Relaxed crystal structures

Li2BaEuF6 (Fm-3m), relaxed in r2SCAN:
{"group": "Fm-3m", "cell": {"a": 7.813}, "sites": [["Eu", "4a", 0, 0, 0], ["Ba", "4b", 0.5, 0.5, 0.5], ["Li", "8c", 0.25, 0.25, 0.25], ["F", "24d", 0, 0.25, 0.25]]}
